Relaxed structures from a DFT study of one Ru atom on free-standing graphene with a divacancy

They can include metastable forms and reference structures, such as a clean host or a free molecule. Learned potentials proposed many of the starting structures, and made any amorphous part.

A slab (C70Ru, net moment 2 μB), relaxed in r2SCAN+rVV10:
71
Lattice="14.7285 0 0 -7.3642 12.7552 0 0 0 14" pbc="T T F"
C 5.54 2.483 6.533
C 3.085 3.924 6.515
C 5.537 3.895 6.507
C 7.997 3.886 6.547
C 1.854 4.635 6.518
C 4.309 4.613 6.489
C 6.768 4.595 6.516
C -0.622 6.041 6.539
C 1.838 6.04 6.492
C 4.296 6.023 6.476
C 6.759 6.011 6.511
C 0.603 6.745 6.51
C 3.066 6.733 6.476
C 5.523 6.716 6.492
C 7.984 6.715 6.539
C 3.053 8.143 6.489
C 5.507 8.121 6.518
C 0.593 8.16 6.515
C 4.277 8.831 6.516
C -0.636 8.87 6.544
C 1.824 8.86 6.506
C 1.821 10.273 6.533
C 9.224 0.344 6.583
C 4.268 0.371 6.596
C 6.747 0.355 6.564
C 1.878 1.829 6.648
C 4.306 1.785 6.559
C 6.766 1.77 6.551
C 9.232 1.757 6.589
C 3.098 2.515 6.562
C 8.001 2.468 6.561
C 10.474 2.456 6.615
C -1.815 3.883 6.606
C 0.627 3.942 6.567
C 10.458 3.881 6.592
C -0.609 4.623 6.568
C 9.227 4.591 6.563
C 11.678 4.594 6.588
C -3.068 6.022 6.57
C 9.214 6.01 6.556
C -1.852 6.746 6.555
C 10.43 6.734 6.569
C 7.971 8.132 6.567
C -4.317 8.161 6.585
C -1.865 8.165 6.56
C 6.734 8.814 6.567
C -3.097 8.875 6.588
C 9.176 8.872 6.603
C 4.264 10.241 6.563
C -3.113 10.3 6.611
C -0.64 10.287 6.558
C 5.484 10.926 6.65
C -1.871 10.999 6.585
C 0.596 10.986 6.55
C 3.056 10.971 6.561
C -1.863 12.412 6.579
C 0.614 12.401 6.565
C 3.094 12.384 6.6
C 11.718 0.32 6.672
C 11.704 1.746 6.67
C 12.946 2.447 6.675
C 0.643 2.543 6.651
C 6.718 10.213 6.651
C -5.585 10.309 6.673
C -4.342 11.01 6.665
C -4.357 12.436 6.668
C 1.811 0.443 6.771
C -0.524 1.792 6.775
C 7.885 10.964 6.775
C 5.551 12.312 6.775
Ru 0 0.001 7.524
